Relaxed structures: SrAgSCl

A uniaxial stress strained SrAgSCl along [001]. Positive strain is tensile. Indices refer to the conventional cell of the ordered crystal (P4/nmm). The atoms and the rest of the lattice relaxed, so that the only stress is the imposed one.

SrAgSCl (P4/nmm), relaxed in r2SCAN+D3(BJ)-ATM:
{"group": "P4/nmm", "origin": 2, "cell": {"a": 4.417, "c": 9.291}, "sites": [["Ag", "2a", 0.25, 0.75, 0], ["Cl", "2b", 0.25, 0.75, 0.5], ["S", "2c", 0.25, 0.25, 0.1656], ["Sr", "2c", 0.25, 0.25, 0.6993]]}

SrAgSCl (P4/nmm), -2.4% uniaxial strain along [001], relaxed in r2SCAN:
{"group": "P4/nmm", "origin": 2, "cell": {"a": 4.478, "c": 9.133}, "sites": [["Ag", "2a", 0.25, 0.75, 0], ["Cl", "2b", 0.25, 0.75, 0.5], ["S", "2c", 0.25, 0.25, 0.1633], ["Sr", "2c", 0.25, 0.25, 0.7]]}

SrAgSCl (P4/nmm), -2.4% uniaxial strain along [001], relaxed in PBEsol:
{"group": "P4/nmm", "origin": 2, "cell": {"a": 4.417, "c": 8.937}, "sites": [["Ag", "2a", 0.25, 0.75, 0], ["Cl", "2b", 0.25, 0.75, 0.5], ["S", "2c", 0.25, 0.25, 0.1639], ["Sr", "2c", 0.25, 0.25, 0.7025]]}

SrAgSCl (P4/nmm), -2.4% uniaxial strain along [001], relaxed in r2SCAN+D3(BJ)-ATM:
{"group": "P4/nmm", "origin": 2, "cell": {"a": 4.453, "c": 9.069}, "sites": [["Ag", "2a", 0.25, 0.75, 0], ["Cl", "2b", 0.25, 0.75, 0.5], ["S", "2c", 0.25, 0.25, 0.1646], ["Sr", "2c", 0.25, 0.25, 0.7009]]}

SrAgSCl (P4/nmm), -1.2% uniaxial strain along [001], relaxed in r2SCAN:
{"group": "P4/nmm", "origin": 2, "cell": {"a": 4.458, "c": 9.245}, "sites": [["Ag", "2a", 0.25, 0.75, 0], ["Cl", "2b", 0.25, 0.75, 0.5], ["S", "2c", 0.25, 0.25, 0.1639], ["Sr", "2c", 0.25, 0.25, 0.6992]]}

SrAgSCl (P4/nmm), -1.2% uniaxial strain along [001], relaxed in PBEsol:
{"group": "P4/nmm", "origin": 2, "cell": {"a": 4.398, "c": 9.047}, "sites": [["Ag", "2a", 0.25, 0.75, 0], ["Cl", "2b", 0.25, 0.75, 0.5], ["S", "2c", 0.25, 0.25, 0.1642], ["Sr", "2c", 0.25, 0.25, 0.7017]]}

SrAgSCl (P4/nmm), -1.2% uniaxial strain along [001], relaxed in r2SCAN+D3(BJ)-ATM:
{"group": "P4/nmm", "origin": 2, "cell": {"a": 4.434, "c": 9.181}, "sites": [["Ag", "2a", 0.25, 0.75, 0], ["Cl", "2b", 0.25, 0.75, 0.5], ["S", "2c", 0.25, 0.25, 0.1651], ["Sr", "2c", 0.25, 0.25, 0.7001]]}

SrAgSCl (P4/nmm), +1.2% uniaxial strain along [001], relaxed in r2SCAN:
{"group": "P4/nmm", "origin": 2, "cell": {"a": 4.424, "c": 9.469}, "sites": [["Ag", "2a", 0.25, 0.75, 0], ["Cl", "2b", 0.25, 0.75, 0.5], ["S", "2c", 0.25, 0.25, 0.1647], ["Sr", "2c", 0.25, 0.25, 0.6975]]}

SrAgSCl (P4/nmm), +1.2% uniaxial strain along [001], relaxed in PBEsol:
{"group": "P4/nmm", "origin": 2, "cell": {"a": 4.364, "c": 9.267}, "sites": [["Ag", "2a", 0.25, 0.75, 0], ["Cl", "2b", 0.25, 0.75, 0.5], ["S", "2c", 0.25, 0.25, 0.1647], ["Sr", "2c", 0.25, 0.25, 0.7001]]}

SrAgSCl (P4/nmm), +1.2% uniaxial strain along [001], relaxed in r2SCAN+D3(BJ)-ATM:
{"group": "P4/nmm", "origin": 2, "cell": {"a": 4.4, "c": 9.404}, "sites": [["Ag", "2a", 0.25, 0.75, 0], ["Cl", "2b", 0.25, 0.75, 0.5], ["S", "2c", 0.25, 0.25, 0.1659], ["Sr", "2c", 0.25, 0.25, 0.6984]]}

SrAgSCl (P4/nmm), +2.4% uniaxial strain along [001], relaxed in r2SCAN:
{"group": "P4/nmm", "origin": 2, "cell": {"a": 4.408, "c": 9.582}, "sites": [["Ag", "2a", 0.25, 0.75, 0], ["Cl", "2b", 0.25, 0.75, 0.5], ["S", "2c", 0.25, 0.25, 0.1649], ["Sr", "2c", 0.25, 0.25, 0.6966]]}

SrAgSCl (P4/nmm), +2.4% uniaxial strain along [001], relaxed in PBEsol:
{"group": "P4/nmm", "origin": 2, "cell": {"a": 4.349, "c": 9.377}, "sites": [["Ag", "2a", 0.25, 0.75, 0], ["Cl", "2b", 0.25, 0.75, 0.5], ["S", "2c", 0.25, 0.25, 0.1647], ["Sr", "2c", 0.25, 0.25, 0.6993]]}

SrAgSCl (P4/nmm), +2.4% uniaxial strain along [001], relaxed in r2SCAN+D3(BJ)-ATM:
{"group": "P4/nmm", "origin": 2, "cell": {"a": 4.384, "c": 9.515}, "sites": [["Ag", "2a", 0.25, 0.75, 0], ["Cl", "2b", 0.25, 0.75, 0.5], ["S", "2c", 0.25, 0.25, 0.1661], ["Sr", "2c", 0.25, 0.25, 0.6975]]}

SrAgSCl (P4/nmm), +2.4% uniaxial strain along [001], other dimensions held, relaxed in r2SCAN:
{"group": "P4/nmm", "origin": 2, "cell": {"a": 4.44, "c": 9.582}, "sites": [["Ag", "2a", 0.25, 0.75, 0], ["Cl", "2b", 0.25, 0.75, 0.5], ["S", "2c", 0.25, 0.25, 0.1635], ["Sr", "2c", 0.25, 0.25, 0.6963]]}

SrAgSCl (P4/nmm), +2.4% uniaxial strain along [001], other dimensions held, relaxed in PBEsol:
{"group": "P4/nmm", "origin": 2, "cell": {"a": 4.38, "c": 9.377}, "sites": [["Ag", "2a", 0.25, 0.75, 0], ["Cl", "2b", 0.25, 0.75, 0.5], ["S", "2c", 0.25, 0.25, 0.1632], ["Sr", "2c", 0.25, 0.25, 0.699]]}

SrAgSCl (P4/nmm), +2.4% uniaxial strain along [001], other dimensions held, relaxed in r2SCAN+D3(BJ)-ATM:
{"group": "P4/nmm", "origin": 2, "cell": {"a": 4.416, "c": 9.515}, "sites": [["Ag", "2a", 0.25, 0.75, 0], ["Cl", "2b", 0.25, 0.75, 0.5], ["S", "2c", 0.25, 0.25, 0.1647], ["Sr", "2c", 0.25, 0.25, 0.6972]]}
